Relaxed structures: amorphous SiO2/HfO2 with an oxide layer of 50% Ag and 50% Ti

Each slab has the added oxide between SiO2 below and HfO2 above. Learned potentials melted, quenched and relaxed it. DFT then relaxed only its middle, for up to 12 steps.

A slab (Ag4Hf24O106Si24Ti4), relaxed in r2SCAN:
162
Lattice="10.5 0 0 0 10.5 0 0 0 29" pbc="T T F"
O 3.835 1.949 5.4
O 5.42 7.312 5.399
O 4.566 9.791 5.482
O 4.214 4.76 5.647
O 7.179 9.641 5.56
O 2.009 0.063 5.834
O 2.869 7.014 5.938
O 0.617 8.298 5.891
O 9.753 10.49 5.892
Si 3.579 0.453 6.043
O 0.619 5.64 6.026
Si 5.799 8.831 5.965
Si 4.319 6.324 6.142
O 7.817 1.751 6.249
Si 3.627 3.347 6.246
Si 8.202 0.136 6.372
O 2.006 3.444 6.424
Si 0.658 9.84 6.388
O 9.778 3.491 6.534
Si 1.352 7.005 6.486
Si 0.667 4.243 6.856
Si 8.435 2.931 7.234
O 3.978 0.544 7.621
O 4.425 3.103 7.642
O 5.976 8.555 7.558
O 4.625 6.351 7.745
O 7.401 4.099 7.757
O 0.725 9.852 7.997
O 8.092 10.269 7.967
O 1.272 7.04 8.12
Si 4.677 1.736 8.48
O 0.771 4.534 8.455
O 8.822 2.155 8.601
Si 5.634 7.336 8.571
O 6.238 1.427 8.804
Si 7.788 0.97 9.015
O 6.863 6.361 9.021
Si 0.799 5.949 9.237
Si 7.058 4.743 9.269
O 3.028 9.304 9.298
Si 1.46 9.679 9.398
O 3.809 1.879 9.816
O 9.862 6.295 9.844
O 5.184 8.068 9.956
O 1.26 0.53 10.246
O 5.795 4.222 10.204
O 8.285 4.421 10.223
Ag 8.424 8.303 10.158
O 0.809 8.53 10.329
O 8.175 0.406 10.475
O 1.838 6.104 10.49
Si 3.992 8.975 10.571
Si 9.13 5.477 11.158
Si 1.647 7.495 11.3
O 4.44 10.356 11.303
Si 3.976 1.435 11.353
O 3.12 8.09 11.614
Si 1.184 0.885 11.82
Si 5.596 3.944 11.829
O 8.258 6.688 11.752
Si 8.844 0.538 11.967
O 10.187 1.463 12.029
O 5.058 2.404 12.01
O 10.123 4.643 12.025
O 2.547 1.7 12.126
O 9.292 9.491 12.35
O 4.494 4.984 12.453
O 0.711 7.536 12.626
O 6.885 4.009 12.81
O 1.279 10.095 12.849
O 7.74 1.007 12.979
Ag 6.708 7.026 13.076
Si 0.088 8.947 13.16
Ag 1.101 4.912 13.368
Si 4.273 5.469 14.031
O 4.8 7.016 14.16
O 3.722 9.806 14.26
Ti 7.144 0.468 14.641
Ti 6.737 3.638 14.647
O 2.788 5.169 14.561
O 0.089 9.001 14.747
Ag 2.601 3.002 14.796
O 6.389 9.311 14.776
O 6.14 1.898 14.985
O 5.248 4.578 14.986
Ti 4.694 8.659 15.161
Hf 1.944 9.714 15.229
O 2.344 1.093 15.732
O 7.983 4.359 15.666
O 8.462 0.653 15.827
O 2.823 8.025 15.779
O 4.649 9.19 17.083
O 1.759 9.755 17.448
O 4.06 2.887 17.506
O 4.142 6.169 17.546
O 6.844 6.409 17.544
O 9.271 6.356 17.541
O 6.812 2.763 17.567
O 9.317 2.839 17.576
O 1.558 2.928 17.598
O 1.63 6.223 17.625
Hf 8.13 1.189 17.708
Hf 2.801 1.295 17.672
Hf 8.167 4.568 17.691
O 7.379 9.555 17.691
Hf 3.022 7.859 17.795
Hf 2.921 4.561 17.974
Ti 8.038 7.811 18.008
O 4.441 0.81 18.864
O 9.726 0.798 18.914
Hf 5.659 9.669 18.916
Hf 5.492 2.713 19.026
Hf 0.227 6.32 19.014
O 9.668 8.267 18.964
Hf 0.203 2.826 19.055
Hf 5.519 6.199 19.08
Hf 0.513 9.77 19.11
O 9.657 4.584 19.253
O 4.456 8.026 19.316
O 4.364 4.481 19.411
O 6.909 4.532 19.44
O 1.711 1.05 19.472
O 6.899 0.988 19.473
O 1.698 8.023 19.501
O 1.652 4.516 19.567
O 6.998 7.888 19.553
O 0.532 2.746 21.175
O 5.777 2.762 21.174
O 0.535 6.249 21.176
O 5.78 6.252 21.174
O 5.779 9.75 21.167
O 0.529 9.755 21.169
O 3.056 2.756 21.373
O 8.306 2.756 21.369
O 8.311 6.25 21.363
O 3.059 6.253 21.37
O 3.056 9.755 21.362
O 8.303 9.751 21.373
Hf 1.941 1.004 21.656
Hf 7.193 1.004 21.655
Hf 1.943 4.504 21.661
Hf 7.19 4.504 21.659
Hf 1.943 8.004 21.653
Hf 7.192 7.999 21.655
Hf 4.527 9.753 22.75
Hf 4.527 2.755 22.76
Hf 9.777 2.751 22.757
Hf 9.776 6.25 22.756
Hf 4.528 6.254 22.759
Hf 9.779 9.751 22.755
O 0.57 0.999 23.129
O 5.819 1.005 23.122
O 0.57 4.499 23.131
O 5.821 4.507 23.134
O 0.57 8.006 23.123
O 5.821 8.004 23.126
O 3.38 1.002 23.181
O 8.63 1.004 23.183
O 3.379 4.507 23.19
O 8.629 4.504 23.185
O 3.38 8.008 23.18
O 8.63 7.997 23.183

A slab (Ag4Hf24O106Si24Ti4), relaxed in r2SCAN:
162
Lattice="10.5 0 0 0 10.5 0 0 0 29" pbc="T T F"
O 3.696 0.195 5.445
O 1.957 2.213 5.483
O 0.95 10.071 5.532
O 6.264 9.827 5.646
O 7.103 7.134 5.819
O 8.821 9.131 5.828
Si 2.177 0.62 5.905
O 6.562 4.452 5.913
O 9.173 5.46 5.909
O 1.336 4.87 5.999
O 0.394 7.495 6.16
Si 5.102 0.3 6.302
Si 2.313 3.588 6.349
O 3.919 3.954 6.258
Si 7.304 8.705 6.273
Si 10.387 9.056 6.316
O 5.554 1.892 6.421
Si 7.601 5.665 6.356
Si 0.138 5.901 6.51
Si 5.445 3.518 6.716
O 2.238 0.575 7.514
O 4.855 10.169 7.786
O 2.057 3.175 7.897
O 6.982 8.707 7.887
O 10.259 9.547 7.859
O 7.612 5.646 7.978
O 0.058 5.784 8.124
O 5.776 3.847 8.306
Si 1.889 1.726 8.581
O 4.657 7.613 8.691
Si 5.565 8.991 8.652
O 0.335 1.472 8.978
Si 6.919 4.729 9.11
Si 10.296 10.442 9.187
Si 9.919 5.571 9.6
O 8.54 4.745 9.848
O 3.346 5.598 9.755
O 2.827 1.536 9.889
O 8.811 10.383 9.867
Si 4.601 6.607 9.982
O 0.82 9.452 9.985
O 6.105 9.66 10.029
O 6.009 5.774 10.052
Ag 5.132 1.923 10.193
O 9.764 7.102 10.199
O 0.683 4.838 10.366
O 6.875 3.171 10.729
Si 2.073 5.563 10.79
Si 0.404 8.109 10.796
O 1.714 7.144 10.916
Si 7.553 9.889 10.853
O 4.404 7.535 11.309
Si 2.572 0.968 11.425
O 3.305 10.038 11.464
O 7.236 0.732 11.735
O 7.835 8.601 11.711
O 1.016 0.961 11.822
Si 7.667 2.319 11.882
O 9.312 2.385 11.918
Ag 7.757 6.42 11.956
O 2.686 4.793 12.074
O 0.086 8.756 12.24
O 3.283 2.132 12.312
Si 3.773 8.694 12.271
Si 0.072 1.89 12.796
Si 2.587 3.461 12.99
O 0.996 3.179 13.17
O 2.527 8.172 13.189
O 4.824 9.11 13.419
O 7.292 2.662 13.487
O 0.349 6.635 13.543
Si 0.918 8.148 13.496
Ag 8.051 8.726 13.937
O 8.028 5.171 13.967
O 10.224 1.123 14.154
O 3.377 3.689 14.364
Si 7.578 3.765 14.698
O 0.719 9.086 14.772
Ag 7.116 0.643 14.912
Hf 9.906 5.594 14.906
O 3.934 6.554 14.95
Ti 4.25 8.364 15.07
Ti 3.09 5.069 15.539
O 1.34 5.166 15.531
O 6.265 3.565 15.65
O 9.003 3.606 15.606
Ti 10.365 10.483 15.644
O 8.767 9.825 15.713
O 9.321 7.076 15.914
O 5.829 8.586 15.869
O 3.061 9.167 16.175
O 10.49 1.3 17.173
O 3.61 4.579 17.298
O 0.415 9.382 17.384
O 7.46 1.617 17.47
Hf 5.916 3.039 17.596
O 7.472 6.81 17.645
O 3.975 2.051 17.664
Hf 9.3 2.986 17.72
O 0.698 6.858 17.67
O 4.051 7.28 17.683
Hf 9.261 8.06 17.7
O 0.782 3.802 17.772
O 7.621 4.095 17.767
Hf 5.975 8.174 17.799
Hf 2.189 8.281 17.771
O 7.641 9.306 17.831
Ti 2.449 3.27 18.233
O 5.475 9.846 18.869
Hf 0.408 0.342 18.977
O 5.622 4.523 19.028
O 2.389 9.89 18.978
Hf 7.552 0.378 19.071
Hf 4.025 0.661 19.138
Hf 7.558 5.537 19.145
Hf 4.07 5.834 19.107
Hf 0.592 5.57 19.168
O 9.402 4.482 19.254
O 9.369 9.751 19.404
O 5.841 1.808 19.54
O 9.279 1.792 19.464
O 2.191 1.879 19.518
O 2.451 4.522 19.547
O 9.321 6.987 19.5
O 5.801 7.026 19.604
O 2.321 7.09 19.586
O 0.55 0.667 21.215
O 4.047 0.667 21.214
O 7.552 0.667 21.214
O 0.552 5.916 21.213
O 4.055 5.918 21.214
O 7.556 5.917 21.211
O 0.555 3.195 21.413
O 4.056 3.195 21.414
O 7.557 3.196 21.411
O 0.555 8.445 21.409
O 4.055 8.446 21.409
O 7.553 8.445 21.406
Hf 2.304 2.083 21.7
Hf 5.807 2.085 21.699
Hf 9.305 2.083 21.701
Hf 2.305 7.334 21.696
Hf 5.804 7.334 21.694
Hf 9.304 7.333 21.694
Hf 0.555 4.669 22.801
Hf 4.056 4.669 22.801
Hf 7.557 4.672 22.799
Hf 0.553 9.919 22.799
Hf 4.053 9.921 22.799
Hf 7.553 9.918 22.798
O 2.302 0.715 23.173
O 5.801 0.716 23.171
O 9.303 0.716 23.175
O 2.304 3.523 23.228
O 5.808 3.525 23.225
O 9.306 3.526 23.225
O 2.305 5.964 23.169
O 5.807 5.965 23.168
O 9.304 5.968 23.172
O 2.303 8.774 23.221
O 5.804 8.774 23.222
O 9.302 8.775 23.218

A slab (Ag4Hf24O106Si24Ti4), relaxed in r2SCAN:
162
Lattice="10.5 0 0 0 10.5 0 0 0 29" pbc="T T F"
O 8.274 3.358 5.329
O 6.327 1.685 5.41
O 5.627 4.313 5.644
O 10.084 5.055 5.738
O 4.597 10.316 5.77
O 1.891 0.118 5.869
Si 6.782 3.162 5.901
O 0.167 2.249 6.044
Si 9.652 3.538 6.185
O 1.067 7.062 6.191
O 9.02 7.674 6.21
O 9.786 10.264 6.17
Si 5.993 0.391 6.338
O 7.184 9.766 6.273
O 3.271 8.268 6.41
O 3.303 5.57 6.486
Si 10.114 6.482 6.549
Si 3.222 9.884 6.491
Si 0.534 0.724 6.573
Si 8.67 9.215 6.701
Si 4.653 4.762 6.91
Si 2.508 6.942 6.903
O 6.888 3.154 7.529
O 4.352 3.371 7.747
O 9.363 3.619 7.768
O 5.704 0.952 7.862
O 5.41 5.811 7.876
O 3.261 10.345 8.043
O 9.987 6.098 8.141
O 0.81 0.624 8.202
Si 5.638 2.513 8.335
O 8.748 9.251 8.323
O 2.224 7.022 8.495
Si 9.175 4.836 8.807
O 6.569 7.898 8.82
Si 2.168 0.381 9.092
O 7.698 5.417 9.071
Si 6.348 6.304 9.076
O 2.647 1.956 9.517
Si 7.757 8.776 9.531
O 3.007 4.72 9.721
O 5.92 2.639 9.895
Si 2.466 6.27 9.934
O 9.794 4.306 10.17
Si 2.772 3.263 10.469
O 5.741 5.888 10.51
O 7.133 9.919 10.488
O 1.748 10.187 10.467
O 8.377 7.725 10.648
O 4.612 0.453 10.828
O 3.55 7.196 10.758
O 1.129 6.066 10.862
Si 5.189 1.972 11.161
Si 0.376 4.669 11.29
O 1.481 3.505 11.399
O 3.991 2.967 11.537
Si 4.856 6.673 11.596
Ti 5.796 10.11 11.861
Si 1.155 0.049 11.963
O 6.009 7.906 12.008
Si 7.682 7.638 12.121
O 0.072 1.215 12.176
Ag 8.485 1.394 12.166
O 6.298 1.462 12.251
O 0.472 9.138 12.37
O 10.046 4.64 12.668
O 4.378 5.774 12.809
O 7.89 6.171 12.757
O 2.439 0.491 12.878
O 8.371 8.784 13.071
O 4.754 9.815 13.351
Si 9.261 5.743 13.531
Si 9.984 8.646 13.549
O 10.207 7.036 13.591
Si 3.547 0.232 14.024
Ag 0.177 1.888 14.307
Ti 3.134 5.769 14.274
O 2.987 7.53 14.539
O 4.364 1.526 14.627
O 1.579 4.945 14.636
O 10.442 9.249 14.941
O 9.002 5.184 15.028
Ag 5.228 3.635 15.205
O 2.906 10.058 15.326
O 6.597 6.767 15.478
O 4.172 5.551 15.707
O 6.972 1.495 16.012
Hf 1.686 8.55 15.954
Hf 4.704 7.61 16.071
Ti 5.337 0.905 16.178
Hf 0.323 4.762 16.221
O 0.35 2.756 16.25
Ti 7.648 5.724 16.443
O 5.6 9.531 16.494
O 0.487 6.874 16.667
O 6.686 4.281 16.98
O 3.11 7.827 17.115
O 5.061 1.961 17.611
O 9.204 4.722 17.586
O 8.16 7.119 17.701
O 1.016 9.307 17.699
Ag 4.052 3.941 17.938
O 1.549 4.337 17.873
O 5.518 7.345 17.895
Hf 7.135 2.364 17.97
O 8.819 9.5 17.964
Hf 6.869 8.972 18.078
O 9.098 1.819 18.181
Hf 10.035 7.894 18.166
Hf 0.587 2.394 18.292
O 2.246 1.277 18.426
O 6.998 0.482 18.847
Hf 1.83 10.085 19.418
Hf 8.52 5.045 19.482
O 3.476 5.658 19.506
O 10.313 6.409 19.537
Hf 8.984 0.231 19.552
Hf 1.481 5.349 19.59
O 7.372 3.37 19.745
O 0.26 1.021 19.842
O 6.829 5.923 19.787
Hf 5.129 6.839 19.762
O 0.108 3.768 19.914
O 10.418 9.009 19.944
O 6.662 8.535 19.956
O 3.331 8.758 19.972
O 1.698 4.861 21.588
O 5.199 4.865 21.589
O 8.69 4.866 21.59
O 1.697 10.11 21.583
O 5.199 10.114 21.585
O 8.689 10.114 21.584
O 1.701 2.335 21.779
O 5.202 2.337 21.784
O 8.7 2.338 21.782
O 1.7 7.584 21.781
O 5.2 7.586 21.785
O 8.699 7.587 21.782
Hf 10.451 3.45 22.07
Hf 3.451 3.45 22.07
Hf 6.95 3.455 22.073
Hf 3.452 8.699 22.067
Hf 6.95 8.704 22.07
Hf 10.451 8.698 22.066
Hf 1.701 0.863 23.166
Hf 5.201 0.864 23.17
Hf 8.699 0.865 23.169
Hf 1.7 6.113 23.171
Hf 5.201 6.114 23.174
Hf 8.699 6.116 23.174
O 3.45 4.819 23.544
O 10.449 4.82 23.541
O 3.449 10.069 23.539
O 6.948 10.07 23.546
O 10.448 10.069 23.536
O 3.45 2.01 23.596
O 6.951 2.012 23.597
O 10.452 2.01 23.595
O 6.948 4.821 23.552
O 3.45 7.261 23.598
O 6.951 7.263 23.599
O 10.451 7.261 23.596

A slab (Ag4Hf24O106Si24Ti4), relaxed in r2SCAN:
162
Lattice="10.5 0 0 0 10.5 0 0 0 29" pbc="T T F"
O 10.432 10.447 5.149
O 0.204 5.222 5.247
O 2.629 0.649 5.25
O 7.85 9.579 5.272
O 0.784 2.546 5.428
O 2.8 4.302 5.367
O 8.093 5.905 5.438
O 5.471 4.987 5.479
O 6.049 7.687 5.632
O 9.876 7.841 5.601
O 5.212 10.276 5.646
Si 1.084 0.961 5.731
Si 1.238 4.073 5.828
Si 9.383 9.387 5.842
Si 6.55 6.152 5.945
Si 9.622 6.257 5.948
O 4.524 2.376 5.963
Si 6.425 9.243 6.03
Si 4.026 0.804 6.119
Si 4.257 4.004 6.062
O 1.032 0.646 7.319
O 1.184 4.244 7.44
O 9.28 9.691 7.447
O 6.723 6.075 7.54
O 4.113 4.438 7.62
O 9.85 6.064 7.566
O 6.734 9.429 7.632
O 3.598 0.367 7.652
Si 2.177 0.593 8.441
Si 8.024 10.09 8.396
O 7.815 1.216 8.486
Si 0.467 5.274 8.46
O 5.628 2.714 8.766
Si 4.052 3.248 8.824
O 2.734 2.164 8.896
O 5.031 7.617 8.881
Si 6.189 6.559 8.999
O 1.487 6.256 9.306
Si 7.046 2.317 9.396
O 7.939 3.631 9.501
O 10.331 4.421 9.626
O 1.763 10.178 9.669
O 8.26 9.492 9.831
O 7.519 6.954 9.888
O 5.735 5.307 9.979
Ag 4.856 9.118 10.214
O 3.683 3.902 10.277
Si 9.12 3.944 10.569
Si 1.949 6.536 10.847
O 6.85 1.771 10.913
Si 4.548 5.087 11.011
Ag 1.523 2.807 11.077
O 3.536 6.349 11.126
O 1.595 8.08 11.23
Si 1.309 9.655 11.153
O 9.718 2.671 11.3
Si 8.773 9.327 11.327
Si 7.912 6.591 11.41
O 10.247 9.992 11.439
O 8.635 5.157 11.544
O 4.874 0.195 11.63
O 8.938 7.807 11.817
O 1.225 5.509 11.903
Si 6.389 0.685 11.976
O 2.117 0.031 12.245
O 7.62 10.098 12.191
O 5.087 4.543 12.454
O 6.686 6.71 12.484
O 3.65 2.516 12.892
Ti 3.567 0.675 13.12
Ag 9.515 1.61 13.053
O 6.209 1.151 13.533
Si 1.406 5.09 13.486
Si 4.131 3.896 13.606
O 0.936 3.552 13.778
O 2.989 5.02 13.834
Si 6.753 6.864 14.107
O 4.293 9.806 14.083
O 0.649 6.183 14.388
O 6.643 8.439 14.462
O 8.161 6.234 14.605
Ti 6.119 10.164 14.662
O 10.36 0.73 14.788
O 5.534 6.147 14.936
O 2.713 1.421 14.998
O 4.662 3.557 15.165
Hf 0.822 2.356 15.395
Ag 2.811 9.302 15.59
Hf 9.722 6.068 15.729
O 7.67 10.463 15.841
O 9.799 3.936 15.865
O 5.225 0.416 16.123
Hf 9.644 10.152 16.337
Ti 5.39 5.074 16.413
O 9.326 8.055 16.391
Hf 3.967 2.044 16.555
O 6.999 4.564 16.618
O 1.057 9.577 16.911
O 1.761 5.586 17.052
O 10.031 1.659 17.231
O 2.021 2.437 17.168
Hf 8.591 3.43 17.382
O 7.104 2.103 17.548
Hf 6.614 0.068 17.655
O 9.029 5.768 17.728
O 4.497 3.747 17.807
O 4.72 6.269 17.869
O 6.417 8.586 18.066
O 3.635 9.096 18.207
O 8.69 9.875 18.163
O 4.71 1.248 18.32
Ti 8.772 8.02 18.258
Hf 2.896 5.325 18.466
Hf 1.672 8.982 18.664
Hf 0.862 2.179 18.801
O 10.415 7.888 18.89
O 9.916 3.575 18.973
Hf 4.889 7.917 19.055
Hf 5.911 2.601 19.17
O 7.435 3.999 19.355
O 2.488 7.146 19.45
O 1.488 0.333 19.504
O 2.056 3.725 19.503
O 6.87 0.741 19.623
Hf 9.007 5.303 19.663
O 7.968 7.114 19.8
O 5.554 8.909 20.895
O 0.196 5.588 21.019
O 5.498 5.99 21.068
O 0.4 2.052 21.175
O 2.882 9.068 21.249
O 5.694 2.103 21.306
O 2.959 5.606 21.308
O 0.465 8.978 21.274
O 2.899 1.95 21.394
Hf 6.886 0.263 21.542
Hf 2.059 3.814 21.536
Hf 1.77 0.265 21.618
O 8.154 5.307 21.598
Hf 1.852 7.269 21.554
Hf 7.095 7.133 21.725
O 8.13 9.159 21.769
O 8.205 1.675 22.194
Hf 7.006 3.612 22.684
Hf 4.369 9.041 22.663
Hf 9.733 5.493 22.782
Hf 4.488 5.742 22.817
Hf 9.791 8.834 22.82
Hf 4.421 1.855 22.916
Hf 9.966 2.155 22.915
O 3.645 3.819 22.986
O 5.664 0.078 23.111
O 0.729 3.818 23.061
O 0.539 7.245 23.124
O 5.717 7.571 23.099
O 3.114 0.202 23.225
O 8.599 7.185 23.243
O 3.225 7.359 23.152
O 0.137 0.229 23.268
O 8.816 3.765 23.624
O 6.177 5.098 23.603
O 5.947 2.545 23.923

A slab (Ag4Hf24O106Si24Ti4), relaxed in r2SCAN:
162
Lattice="10.5 0 0 0 10.5 0 0 0 29" pbc="T T F"
O 8.019 7.15 5.374
O 6.321 9.27 5.48
O 5.318 6.712 5.626
O 8.17 0.663 5.83
O 4.869 4.063 5.767
O 5.598 1.404 6.001
O 0.346 6.641 6.021
Si 6.573 7.713 5.952
O 3.066 2.214 6.179
Si 6.651 0.181 6.266
O 2.818 5.676 6.273
O 0.367 1.914 6.418
Si 4.449 5.534 6.367
Si 9.285 6.987 6.413
Si 4.62 2.615 6.499
O 8.524 3.012 6.599
Si 9.27 1.555 6.695
O 1.88 10.378 6.745
Si 1.857 1.486 6.977
Si 1.638 6.504 7.023
O 9.398 8.479 7.065
O 8.886 5.684 7.295
O 2.342 7.92 7.343
O 6.735 7.722 7.572
Si 8.494 4.187 7.711
O 6.513 10.289 7.864
O 9.37 0.597 8.018
O 4.791 5.529 7.962
Si 1.972 9.331 7.978
O 4.869 2.918 8.101
Si 9.541 9.507 8.321
O 7.057 4.287 8.412
O 1.124 5.967 8.49
O 2.27 1.735 8.565
O 9.59 3.572 8.739
Si 6.81 8.898 8.682
Si 5.484 4.293 8.756
O 0.569 9.319 8.814
O 3.149 9.835 8.97
O 8.328 9.043 9.297
Si 2.997 0.797 9.693
O 5.797 8.697 9.893
O 4.421 1.431 10.146
Si 0.967 5.872 10.096
Si 9.606 3.575 10.378
O 5.463 4.445 10.354
O 0.471 4.429 10.622
O 8.211 4.29 10.855
O 0.034 6.971 10.901
O 2.296 6.319 11.005
O 2.184 0.48 11.066
O 9.75 2.196 11.194
Si 6.702 4.143 11.419
Si 5.391 9.018 11.424
Si 5.125 1.549 11.609
O 3.792 8.897 11.569
O 6.381 2.579 11.793
O 5.768 0.055 11.853
Si 1.231 7.215 12.028
Si 2.586 9.826 12.149
O 6.098 7.913 12.343
O 1.347 8.802 12.272
Ag 3.345 4.785 12.471
O 3.914 2.093 12.579
O 6.459 5.242 12.564
Si 9.671 1.939 12.833
O 8.843 0.596 13.25
Si 6.819 6.716 13.188
O 8.376 6.943 13.332
O 1.335 6.468 13.422
Ag 8.857 8.994 13.386
O 0.674 1.983 13.451
O 8.666 3.021 13.524
O 3.071 10.405 13.573
Si 3.826 1.295 14.041
O 5.384 1.204 14.357
O 4.258 4.367 14.418
Hf 7.359 1.585 14.519
Ag 9.019 5.026 14.509
O 6.05 6.741 14.659
O 0.947 4.263 14.978
Ti 1.089 2.482 15.197
O 2.928 1.815 15.3
Ti 1.311 6.009 15.257
Ag 6.515 8.839 15.316
Ti 4.692 5.653 15.411
O 3.14 6.637 15.664
O 10.318 6.819 15.697
O 7.236 0.206 15.915
O 10.114 1.767 15.932
O 7.251 2.8 16.01
O 1.524 2.849 17.285
O 5.096 5.476 17.282
O 4.829 0.287 17.385
Hf 6.58 1.54 17.441
O 4.865 2.791 17.426
O 1.466 5.596 17.367
O 8.402 8.23 17.427
O 1.433 0.383 17.495
O 8.412 5.661 17.507
O 5.01 8.001 17.468
O 1.466 8.085 17.514
Hf 3.213 1.641 17.715
Hf 10.137 7.013 17.748
Ti 10.391 1.548 17.774
Hf 3.167 7.008 17.809
O 8.615 0.92 17.878
Hf 6.78 7.017 17.902
O 10.087 3.16 18.807
O 6.863 3.159 18.885
Hf 4.984 4.168 18.91
Hf 1.447 4.253 18.867
Hf 8.448 4.348 19.011
Hf 1.454 9.524 18.993
Hf 4.968 9.537 18.966
Hf 8.473 9.686 18.969
O 3.165 3.138 19.183
O 10.156 8.461 19.205
O 3.26 5.651 19.331
O 3.236 8.421 19.261
O 6.75 8.417 19.304
O 3.227 0.441 19.41
O 6.625 0.412 19.356
O 6.66 5.672 19.438
O 10.259 5.673 19.398
O 10.35 0.434 19.461
O 1.474 4.528 21.081
O 4.969 4.529 21.084
O 8.479 4.532 21.083
O 1.469 9.779 21.076
O 4.979 9.78 21.077
O 8.474 9.781 21.076
O 1.478 1.807 21.264
O 4.972 1.808 21.269
O 8.475 1.807 21.269
O 1.475 7.053 21.274
O 4.974 7.056 21.271
O 8.472 7.056 21.272
Hf 3.224 0.69 21.555
Hf 6.724 0.691 21.557
Hf 10.226 0.688 21.556
Hf 3.224 5.937 21.566
Hf 6.723 5.94 21.563
Hf 10.223 5.937 21.566
Hf 1.476 3.272 22.662
Hf 4.973 3.273 22.664
Hf 8.477 3.273 22.662
Hf 1.474 8.523 22.66
Hf 4.975 8.524 22.66
Hf 8.474 8.527 22.661
O 3.22 4.563 23.04
O 6.724 4.566 23.034
O 10.228 4.566 23.04
O 3.221 9.814 23.023
O 6.726 9.819 23.032
O 10.223 9.817 23.031
O 3.224 2.12 23.089
O 6.724 2.126 23.085
O 10.227 2.123 23.083
O 3.226 7.373 23.092
O 6.722 7.376 23.089
O 10.222 7.376 23.089

A slab (Ag4Hf24O106Si24Ti4), relaxed in r2SCAN:
162
Lattice="10.5 0 0 0 10.5 0 0 0 29" pbc="T T F"
O 5.676 0.878 5.246
O 5.989 3.707 5.378
O 4.788 8.552 5.462
O 7.83 5.786 5.654
O 5.156 6.067 6.009
Si 5.959 2.256 6.128
O -0.001 6.681 6.101
O 2.629 6.923 6.141
Si 5.198 10.013 6.065
Si 6.423 5.077 6.154
Si 4.192 7.309 6.368
O 2.158 2.069 6.523
O 1.403 4.589 6.518
Si 8.938 6.659 6.509
O 8.448 8.192 6.502
O 8.978 0.225 6.737
O 3.774 10.405 6.734
O 7.445 2.252 6.752
Si 1.363 6.176 6.841
O 10.113 2.678 7.044
O 6.44 9.789 7.087
O 4.737 2.256 7.229
Si 1.163 3.161 7.204
Si 3.377 1.341 7.318
Si 8.837 1.728 7.349
Si 8.029 9.513 7.294
O 6.666 4.734 7.749
O 8.926 6.031 8.019
O 4.245 7.67 7.966
O 1.363 6.406 8.469
O 6.693 7.176 8.589
Si 7.486 5.762 8.703
O 2.813 1.052 8.816
O 1.645 3.34 8.76
O 8.263 9.516 8.905
O 8.643 1.626 8.957
Si 5.213 7.354 9.206
Si 1.776 4.936 9.28
O 3.404 4.867 9.322
O 5.555 8.881 9.808
Si 7.12 9.231 10.085
O 7.821 5.532 10.303
Si 2.709 0.981 10.399
Si 8.552 1.175 10.519
O 4.842 6.464 10.465
Si 4.318 4.937 10.638
O 1.664 10.236 10.627
O 7.3 0.164 10.811
O 1.154 4.849 10.786
O 7.678 7.998 10.947
O 5.495 3.952 11.024
O 2.21 2.42 11.103
O 9.927 0.644 11.2
O 4.052 0.672 11.204
O 8.177 2.403 11.52
Si 7.764 6.555 11.633
Si 1.968 3.839 11.822
Si 0.663 10.344 11.907
O 3.363 4.748 12.003
O 0.001 9.002 12.535
O 6.574 6.034 12.588
O 9.052 6.844 12.694
O 1.699 0.476 13.033
Hf 5.716 4.301 13.027
Si 8.006 2.149 13.113
Hf 3.783 0.602 13.152
O 7.876 9.114 13.198
O 1.249 3.673 13.257
Si 9.291 8.362 13.427
O 5.17 9.681 13.361
O 4.512 2.494 13.508
O 6.968 1.009 13.601
O 7.36 3.516 13.637
O 9.427 1.759 13.8
Ag 0.299 5.754 13.796
Si 6.672 9.935 13.857
Ti 0.363 2.564 14.58
O 9.61 8.451 15.003
O 5.174 4.669 15.054
O 3.678 0.675 15.281
O 6.806 9.677 15.463
Hf 4.691 2.468 15.555
O 1.025 1.313 15.653
O 10.042 3.628 15.724
O 7.6 5.428 15.729
O 0.126 6.238 15.941
O 1.91 8.761 15.981
Ag 9.063 0.53 16.128
Si 6.041 5.488 16.197
O 5.747 7.081 16.403
Ti 2.172 10.489 16.352
O 6.385 2.264 16.494
Ti 9.227 5.206 16.519
O 3.307 3.103 16.669
Ti 6.672 8.644 16.92
Hf 10.453 8.056 16.952
Ag 3.382 7.674 17.201
O 0.531 10.084 17.58
O 5.684 4.778 17.655
O 8.361 9.102 17.71
O 9.078 6.58 17.846
O 5.43 9.514 17.786
O 3.029 0.467 17.979
Ag 10.231 2.592 18.002
O 8.431 4.125 17.999
O 1.595 4.399 18.143
Hf 6.742 2.898 18.317
O 0.987 7.418 18.546
Hf 2.858 2.909 18.566
O 8.079 1.47 18.751
O 4.971 2.002 19.017
O 3.538 6.716 19.189
Hf 4.847 0.041 19.41
O 1.357 1.848 19.376
Hf 8.422 10.209 19.441
Hf 1.47 10.404 19.407
Hf 8.411 5.553 19.5
Hf 1.631 5.792 19.484
O 6.774 6.818 19.465
Hf 5.16 5.731 19.57
O 6.756 4.221 20.015
O 3.402 4.25 20.011
O 10.258 4.92 20.056
O 3.229 9.599 20.079
O 10.212 9.611 20.077
O 6.636 9.722 20.07
O 1.5 0.319 21.683
O 5 0.323 21.684
O 8.493 0.324 21.684
O 1.501 5.569 21.682
O 4.999 5.572 21.682
O 8.492 5.573 21.683
O 1.505 3.043 21.874
O 5.005 3.046 21.88
O 8.504 3.048 21.88
O 1.506 8.294 21.876
O 5.006 8.297 21.88
O 8.503 8.298 21.88
Hf 3.255 4.161 22.167
Hf 6.753 4.163 22.169
Hf 10.255 4.16 22.166
Hf 3.256 9.411 22.168
Hf 6.754 9.413 22.171
Hf 10.255 9.41 22.167
Hf 1.505 1.574 23.267
Hf 5.005 1.575 23.27
Hf 8.504 1.577 23.269
Hf 1.505 6.823 23.265
Hf 5.005 6.824 23.268
Hf 8.504 6.827 23.268
O 3.255 0.281 23.639
O 6.75 0.284 23.644
O 10.252 0.281 23.637
O 3.254 5.53 23.638
O 6.75 5.533 23.642
O 10.252 5.531 23.635
O 3.253 2.722 23.694
O 6.756 2.725 23.695
O 10.257 2.722 23.693
O 3.254 7.972 23.694
O 6.756 7.975 23.696
O 10.257 7.971 23.692
